Relaxed structures: P4/mbm Nb3B2(110) on Im-3m Mo(110)

1 cell of Nb3B2(110) on 4 of Mo(110), with [001] along [001]; the film is strained by +1.7% and −4.3% in the plane and +1.1% along its normal. The learned potential PET-MAD placed the film on the substrate, for up to three pairs of terminations. DFT then relaxed up to 6 Å on each side of the interface, with the rest of the substrate held and the rest of the film rigid, and the same atoms of each slab alone.

The interface (12 B, 24 Mo and 18 Nb atoms), relaxed in r2SCAN+rVV10:
54
Lattice="1.818 2.571 0 -7.2719 5.142 0 0 0 38.4" pbc="T T F"
Mo -1.819 1.288 6.895
Mo 0.908 1.288 6.895
Mo -5.455 3.859 6.895
Mo -2.728 3.859 6.895
Mo 0 0 9.016
Mo -3.636 2.571 9.016
Mo -0.909 2.571 9.016
Mo -4.545 5.142 9.016
Mo -1.818 1.285 11.241
Mo 0.909 1.286 11.241
Mo -5.454 3.857 11.241
Mo -2.727 3.857 11.241
Mo -1.819 5.141 13.436
Mo -0.89 2.557 13.465
Mo 1.817 2.57 13.479
Mo -4.565 5.156 13.465
Mo -2.728 3.856 15.544
Mo 0.059 3.814 15.692
Mo -3.697 6.47 15.692
Mo 0.908 1.285 15.771
Mo -1.819 5.141 17.628
Mo -0.962 2.607 17.874
Mo -4.495 5.105 17.874
Mo 1.816 2.57 18.475
B -2.729 3.856 19.263
B 0.149 1.821 19.957
B -5.607 5.891 19.957
Nb -0.482 4.195 20.103
Nb -3.158 6.088 20.103
B -2.729 3.856 21.054
Nb 1.816 2.57 21.61
Nb -0.897 2.561 22.28
Nb -4.561 5.151 22.28
Nb -1.82 5.141 22.911
B 0.907 1.285 23.53
B -1.958 3.311 24.483
Nb 0.515 3.49 24.475
B -3.501 4.401 24.483
Nb -4.155 6.792 24.475
B 0.908 1.284 25.412
Nb -1.821 5.141 26.068
Nb -0.909 2.569 26.683
Nb -4.549 5.144 26.684
Nb 1.815 2.57 27.308
B -2.729 3.855 27.945
B 0.127 1.835 28.912
Nb -0.519 4.221 28.866
B -5.586 5.876 28.91
Nb -3.12 6.061 28.866
B -2.729 3.855 29.796
Nb 1.817 2.57 30.367
Nb -0.943 2.593 31.185
Nb -4.509 5.112 31.186
Nb -1.819 5.141 31.551

The strained slab of P4/mbm Nb3B2(110) alone (12 B and 18 Nb atoms), relaxed in r2SCAN+rVV10:
30
Lattice="1.818 2.571 0 -7.2719 5.142 0 0 0 25.6" pbc="T T F"
B -2.731 3.855 6.674
Nb -0.553 4.244 7.343
Nb -3.091 6.038 7.343
B 0.147 1.82 7.538
B -5.609 5.891 7.537
B -2.731 3.856 8.42
Nb 1.814 2.57 8.929
Nb -0.924 2.578 9.593
Nb -4.538 5.133 9.593
Nb -1.822 5.141 10.22
B 0.905 1.284 10.875
B -1.958 3.309 11.809
Nb 0.513 3.49 11.801
B -3.504 4.402 11.809
Nb -4.156 6.792 11.801
B 0.906 1.284 12.737
Nb -1.823 5.141 13.393
Nb -0.911 2.569 14.008
Nb -4.551 5.144 14.009
Nb 1.813 2.57 14.634
B -2.731 3.855 15.27
B 0.124 1.835 16.238
Nb -0.521 4.221 16.192
B -5.588 5.875 16.235
Nb -3.122 6.061 16.192
B -2.731 3.855 17.121
Nb 1.815 2.569 17.692
Nb -0.945 2.593 18.51
Nb -4.511 5.112 18.511
Nb -1.821 5.141 18.876

The interface (12 B, 24 Mo and 18 Nb atoms), relaxed in r2SCAN+rVV10:
54
Lattice="1.818 2.571 0 -7.2719 5.142 0 0 0 38.4" pbc="T T F"
Mo -1.819 1.288 6.673
Mo 0.908 1.288 6.673
Mo -5.455 3.859 6.673
Mo -2.728 3.859 6.673
Mo 0 0 8.793
Mo -3.636 2.571 8.793
Mo -0.909 2.571 8.793
Mo -4.545 5.142 8.793
Mo -1.818 1.285 11.018
Mo 0.909 1.286 11.018
Mo -5.454 3.857 11.018
Mo -2.727 3.857 11.018
Mo -0.909 2.571 13.239
Mo 1.814 2.573 13.237
Mo -4.545 5.142 13.23
Mo -1.815 5.139 13.237
Mo -5.454 3.857 15.439
Mo -1.818 1.286 15.455
Mo 0.884 1.3 15.452
Mo -2.705 3.838 15.452
Mo -4.546 5.141 17.534
Mo -0.91 2.57 17.741
Mo 1.753 2.614 17.68
Mo -1.756 5.095 17.68
Nb -3.638 6.425 19.719
Nb -2.769 3.882 19.983
Nb -6.324 6.396 19.983
Nb -0.002 3.854 20.504
B -4.547 5.139 21.451
B -0.162 2.039 22.167
B -1.66 3.098 22.167
Nb -2.309 5.485 22.292
Nb -4.967 7.365 22.292
B -4.547 5.139 23.24
Nb -0.002 3.854 23.8
Nb 0.894 1.292 24.469
Nb -2.716 3.844 24.469
Nb -3.638 6.425 25.085
B -0.91 2.568 25.741
Nb 1.299 2.934 26.672
B -3.785 4.608 26.671
Nb -1.304 4.772 26.671
B -5.309 5.673 26.672
B -0.91 2.569 27.59
Nb -3.638 6.426 28.251
Nb -2.742 3.865 28.891
Nb -6.35 6.418 28.894
Nb -0.002 3.855 29.512
B -4.546 5.14 30.056
B -0.174 2.05 30.936
B -1.644 3.089 30.935
Nb -2.375 5.533 31.134
Nb -4.896 7.317 31.137
B -4.544 5.141 31.763

The strained slab of P4/mbm Nb3B2(110) alone (12 B and 18 Nb atoms), relaxed in r2SCAN+rVV10:
30
Lattice="1.818 2.571 0 -7.2719 5.142 0 0 0 25.6" pbc="T T F"
Nb -3.64 6.422 6.695
Nb -2.778 3.884 7.102
Nb -6.319 6.389 7.102
Nb -0.004 3.851 7.878
B -4.548 5.137 8.449
B -0.133 2.014 9.347
B -1.692 3.117 9.347
Nb -2.336 5.5 9.369
Nb -4.943 7.344 9.369
B -4.549 5.137 10.319
Nb -0.004 3.851 10.958
Nb 0.902 1.283 11.577
Nb -2.727 3.848 11.577
Nb -3.64 6.422 12.202
B -0.912 2.565 12.858
Nb 1.298 2.931 13.789
B -3.787 4.606 13.788
Nb -1.306 4.77 13.788
B -5.31 5.67 13.789
B -0.912 2.566 14.707
Nb -3.64 6.424 15.368
Nb -2.744 3.862 16.008
Nb -6.352 6.415 16.011
Nb -0.004 3.852 16.629
B -4.547 5.137 17.173
B -0.176 2.047 18.053
B -1.646 3.086 18.052
Nb -2.377 5.53 18.25
Nb -4.898 7.314 18.253
B -4.546 5.138 18.88
